Relaxed surfaces of Rh5Ge3 (Pbam)

Miller indices refer to the conventional cell with roughly a = 5.4 Å, b = 10.3 Å, c = 4.0 Å. A slab's termination, or an adsorbate's site, needn't be the most stable one. Unless it was free, the lattice is the bulk crystal's, which may come from another functional.

A (041) slab (24 Ge and 40 Rh atoms), relaxed in RPBE:
64
Lattice="5.5453 0 0 0 19.2672 0 0 0 21.5846" pbc="T T F"
Ge 4.996 3.764 7.247
Ge 3.322 13.398 7.247
Rh 3.646 8.713 7.326
Rh 4.672 18.346 7.326
Rh 0.81 1.416 7.406
Ge 2.963 6.309 7.442
Rh 1.963 11.05 7.406
Ge 5.355 15.943 7.442
Rh 5.485 6.29 7.638
Ge 0.554 8.956 7.562
Rh 2.832 15.924 7.638
Ge 2.218 18.589 7.562
Rh 3.589 1.786 7.76
Rh 1.814 4.133 7.843
Rh 4.729 11.419 7.76
Rh 0.958 13.767 7.843
Rh 1.922 7.604 9.339
Rh 0.851 17.238 9.339
Ge 4.992 0.393 9.366
Ge 3.326 10.026 9.366
Rh 3.709 5.275 9.704
Rh 4.608 14.908 9.704
Rh 1.905 0.636 9.772
Rh -0.001 2.869 9.839
Ge 2.838 2.949 9.763
Ge 0.676 5.393 9.843
Rh 0.868 10.27 9.772
Rh 2.773 12.502 9.839
Ge 5.48 12.582 9.763
Ge 2.097 15.026 9.843
Rh 4.698 7.941 9.857
Rh 3.62 17.574 9.857
Rh 1.925 4.17 11.728
Ge 3.449 6.718 11.741
Rh 2.772 9.242 11.745
Rh 0.847 13.804 11.728
Ge 4.869 16.352 11.741
Rh 0.001 18.876 11.745
Rh 3.64 1.841 11.813
Ge 0.066 9.162 11.822
Rh 4.678 11.475 11.813
Ge 2.707 18.796 11.822
Rh 0.937 6.836 11.88
Rh 1.836 16.47 11.88
Ge 0.553 2.085 12.219
Rh 4.695 4.507 12.245
Ge 2.219 11.718 12.219
Rh 3.623 14.14 12.245
Rh 4.587 7.978 13.742
Rh 3.731 17.612 13.742
Rh 1.957 0.691 13.825
Rh 0.816 10.325 13.825
Rh 2.713 5.821 13.947
Rh 0.06 15.454 13.947
Ge 3.327 3.155 14.023
Ge 4.991 12.789 14.023
Ge 0.19 5.801 14.142
Ge 2.583 15.435 14.142
Rh 4.735 1.061 14.178
Rh 3.583 10.694 14.178
Rh 0.873 3.398 14.258
Ge 2.223 8.347 14.338
Rh 1.899 13.032 14.258
Ge 0.549 17.98 14.338

A (041) slab with C added as an adsorbate (1 C, 24 Ge and 40 Rh atoms), relaxed in RPBE with the first 32 atoms held:
65
Lattice="5.5453 0 0 0 19.2672 0 0 0 21.5846" pbc="T T F"
Ge 4.996 3.764 5.997
Ge 3.322 13.398 5.997
Rh 3.646 8.713 6.076
Rh 4.672 18.346 6.076
Rh 0.81 1.416 6.156
Ge 2.963 6.309 6.192
Rh 1.963 11.05 6.156
Ge 5.355 15.943 6.192
Ge 0.554 8.956 6.312
Ge 2.218 18.589 6.312
Rh 5.485 6.29 6.388
Rh 2.832 15.924 6.388
Rh 3.589 1.786 6.51
Rh 4.729 11.419 6.51
Rh 1.814 4.133 6.593
Rh 0.958 13.767 6.593
Ge 4.992 0.393 8.116
Rh 1.922 7.604 8.089
Ge 3.326 10.026 8.116
Rh 0.851 17.238 8.089
Rh 1.905 0.636 8.522
Ge 2.838 2.949 8.513
Rh 3.709 5.275 8.454
Rh 0.868 10.27 8.522
Ge 5.48 12.582 8.513
Rh 4.608 14.908 8.454
Rh -0.001 2.869 8.589
Ge 0.676 5.393 8.593
Rh 4.698 7.941 8.607
Rh 2.773 12.502 8.589
Ge 2.097 15.026 8.593
Rh 3.62 17.574 8.607
Rh 1.92 4.183 10.468
Ge 3.455 6.726 10.471
Rh 2.721 9.287 10.509
Rh 0.839 13.796 10.482
Ge 4.878 16.356 10.489
Rh 5.542 18.882 10.489
Rh 3.641 1.849 10.562
Ge 0.046 9.188 10.591
Rh 4.691 11.487 10.614
Rh 1.835 16.48 10.635
Ge 2.707 18.802 10.57
Rh 0.935 6.867 10.673
Ge 2.212 11.724 10.942
Ge 0.556 2.089 10.969
Rh 4.704 4.509 10.974
Rh 3.575 14.174 11.004
Rh 4.559 8.026 12.511
Rh 3.755 17.629 12.484
Rh 1.97 0.703 12.572
Rh 2.727 5.773 12.668
Ge 4.907 12.91 12.724
Rh 0.071 15.457 12.711
Ge 3.331 3.149 12.775
Rh 0.801 10.392 12.847
Rh 4.748 1.067 12.926
Ge 0.12 5.8 12.919
Ge 2.079 8.202 12.904
Ge 2.577 15.503 12.935
Rh 0.873 3.414 13.002
Rh 3.544 10.74 13.08
Rh 1.838 13.023 13.084
Ge 0.564 18.002 13.092
C 2.034 11.34 13.995

A (041) slab with C added as an adsorbate (1 C, 24 Ge and 40 Rh atoms), relaxed in RPBE with the first 32 atoms held:
65
Lattice="5.5453 0 0 0 19.2672 0 0 0 21.5846" pbc="T T F"
Ge 4.996 3.764 5.997
Ge 3.322 13.398 5.997
Rh 3.646 8.713 6.076
Rh 4.672 18.346 6.076
Rh 0.81 1.416 6.156
Ge 2.963 6.309 6.192
Rh 1.963 11.05 6.156
Ge 5.355 15.943 6.192
Ge 0.554 8.956 6.312
Ge 2.218 18.589 6.312
Rh 5.485 6.29 6.388
Rh 2.832 15.924 6.388
Rh 3.589 1.786 6.51
Rh 4.729 11.419 6.51
Rh 1.814 4.133 6.593
Rh 0.958 13.767 6.593
Ge 4.992 0.393 8.116
Rh 1.922 7.604 8.089
Ge 3.326 10.026 8.116
Rh 0.851 17.238 8.089
Rh 1.905 0.636 8.522
Ge 2.838 2.949 8.513
Rh 3.709 5.275 8.454
Rh 0.868 10.27 8.522
Ge 5.48 12.582 8.513
Rh 4.608 14.908 8.454
Rh -0.001 2.869 8.589
Ge 0.676 5.393 8.593
Rh 4.698 7.941 8.607
Rh 2.773 12.502 8.589
Ge 2.097 15.026 8.593
Rh 3.62 17.574 8.607
Ge 4.951 16.343 10.409
Rh 1.952 4.216 10.473
Ge 3.441 6.744 10.481
Rh 2.783 9.259 10.492
Rh 0.841 13.836 10.471
Rh 5.53 18.896 10.533
Rh 3.638 1.902 10.616
Rh 0.933 6.865 10.629
Ge 0.06 9.181 10.571
Rh 4.68 11.497 10.565
Ge 2.782 18.843 10.59
Rh 1.913 16.525 10.687
Ge 0.569 2.127 10.949
Rh 4.727 4.563 10.972
Ge 2.216 11.732 10.967
Rh 3.601 14.134 10.973
Rh 4.588 8.013 12.499
Rh 0.804 10.346 12.573
Rh 5.5 15.447 12.645
Rh 1.8 0.562 12.719
Rh 2.713 5.885 12.705
Ge 3.392 3.367 12.777
Ge 4.967 12.778 12.78
Rh 3.605 17.693 12.766
Ge 0.199 5.848 12.904
Rh 3.565 10.702 12.932
Ge 2.563 15.396 12.902
Rh 0.929 3.446 12.984
Rh 1.871 13.032 13.011
Ge 0.516 17.804 12.986
Rh 4.584 1.183 13.145
Ge 2.221 8.388 13.105
C 3.326 0.016 13.817
